Relaxed structures: Pm-3m RuAl(100) on Cmc21 Ag2GeS3(110)

5 cells of RuAl(100) on 1 of Ag2GeS3(110), with [02-1] along [001]; the film is strained by +2.4% and −3.5% in the plane and +0.9% along its normal. The learned potential PET-MAD placed the film on the substrate, for up to three pairs of terminations. DFT then relaxed up to 6 Å on each side of the interface, with the rest of the substrate held and the rest of the film rigid, and the same atoms of each slab alone.

The interface (16 Ag, 20 Al, 8 Ge, 20 Ru and 24 S atoms), relaxed in r2SCAN+rVV10:
88
Lattice="6.4303 0 0 0 6.8199 0 0 0 48" pbc="T T F"
S 1.047 5.343 6.932
S 3.907 2.997 7.052
Ge 2.972 4.814 7.661
Ag 6.252 3.343 7.863
S 3.999 6.16 8.998
Ag 3.219 1.787 9.184
Ag 0.101 5.963 9.241
S 0.703 1.652 9.481
Ag 3.211 4.986 11.088
Ge 0.177 2.712 11.308
S 4.262 2.639 11.41
S 0.716 4.818 11.401
S 1.06 1.642 13.126
Ge 3.397 1.574 13.24
S 3.93 6.287 13.167
Ag 6.422 6.16 13.466
S 3.93 2.637 15.06
Ag 3.207 5.096 15.247
Ag 6.422 2.433 15.314
S 0.715 4.892 15.502
Ag 3.207 1.369 17.095
Ge 0.181 5.955 17.321
S 0.715 1.242 17.395
S 4.275 5.887 17.435
S 1.06 4.874 19.131
S 3.93 2.7 19.172
Ge 3.397 4.806 19.245
Ag 6.422 2.572 19.471
S 3.93 5.869 21.065
Ag 3.207 1.508 21.252
Ag 6.422 5.666 21.32
S 0.715 1.305 21.507
Ag 3.207 4.602 23.1
Ge 0.181 2.368 23.326
S 4.275 2.3 23.44
S 0.715 4.475 23.4
S 3.989 5.953 25.119
Ge 3.359 1.214 25.225
S 1.048 1.464 25.237
Ag 0.077 5.998 25.348
Ag 2.885 4.489 26.715
S 3.888 2.215 27.09
S 0.522 4.702 27.453
Ag 2.119 1.352 28.723
Ag 6.1 2.718 28.736
Ge 0.918 5.622 29.437
S 4.738 0.163 29.667
S 3.472 4.075 29.734
Ru 0.235 0.754 30.747
Ru 5.351 4.871 30.75
Ru 4.122 2.134 30.753
Ru 1.527 3.572 30.795
Ru 2.876 6.238 30.757
Al 2.195 1.473 32.313
Al 6.016 2.796 32.317
Al 4.789 0.058 32.416
Al 3.431 4.221 32.42
Al 0.893 5.558 32.377
Ru 0.267 0.781 33.82
Ru 4.105 2.139 33.812
Ru 1.519 3.503 33.817
Ru 5.4 4.851 33.825
Ru 2.822 6.248 33.828
Al 4.761 0.097 35.316
Al 2.181 1.472 35.32
Al 6.035 2.814 35.32
Al 3.459 4.184 35.314
Al 0.893 5.55 35.321
Ru 0.25 0.777 36.807
Ru 4.109 2.141 36.807
Ru 1.536 3.505 36.807
Ru 5.395 4.869 36.807
Ru 2.822 6.233 36.807
Al 4.751 0.095 38.269
Al 2.179 1.459 38.269
Al 6.037 2.823 38.269
Al 3.465 4.186 38.269
Al 0.893 5.551 38.269
Ru 0.249 0.778 39.825
Ru 4.107 2.142 39.825
Ru 1.535 3.506 39.825
Ru 5.394 4.87 39.825
Ru 2.821 6.234 39.825
Al 4.751 0.093 41.111
Al 2.179 1.457 41.111
Al 6.037 2.821 41.111
Al 3.465 4.185 41.111
Al 0.893 5.549 41.111

The strained slab of Pm-3m RuAl(100) alone (20 Al and 20 Ru atoms), relaxed in r2SCAN+rVV10:
40
Lattice="6.4303 0 0 0 6.8199 0 0 0 24" pbc="T T F"
Ru 6.399 0.858 6.939
Ru 4.054 1.902 6.939
Ru 1.72 3.359 6.896
Ru 5.421 5.242 6.86
Ru 3.012 6.315 6.902
Al 6.053 2.976 8.282
Al 3.523 4.221 8.334
Al 0.981 5.536 8.291
Al 2.104 1.406 8.394
Al 4.728 0.079 8.555
Ru 0.238 0.811 9.842
Ru 4.113 2.174 9.806
Ru 1.564 3.513 9.801
Ru 5.431 4.878 9.833
Ru 2.795 6.23 9.861
Al 4.748 0.112 11.344
Al 2.188 1.485 11.33
Al 6.05 2.842 11.325
Al 3.478 4.2 11.327
Al 0.894 5.561 11.34
Ru 0.256 0.794 12.813
Ru 4.114 2.158 12.813
Ru 1.542 3.522 12.813
Ru 5.401 4.886 12.813
Ru 2.828 6.25 12.813
Al 4.757 0.111 14.275
Al 2.185 1.475 14.275
Al 6.043 2.839 14.275
Al 3.471 4.203 14.275
Al 0.899 5.567 14.275
Ru 0.255 0.795 15.831
Ru 4.113 2.159 15.831
Ru 1.541 3.523 15.831
Ru 5.399 4.887 15.831
Ru 2.827 6.251 15.831
Al 4.757 0.11 17.116
Al 2.185 1.474 17.116
Al 6.043 2.838 17.116
Al 3.471 4.202 17.116
Al 0.898 5.566 17.116
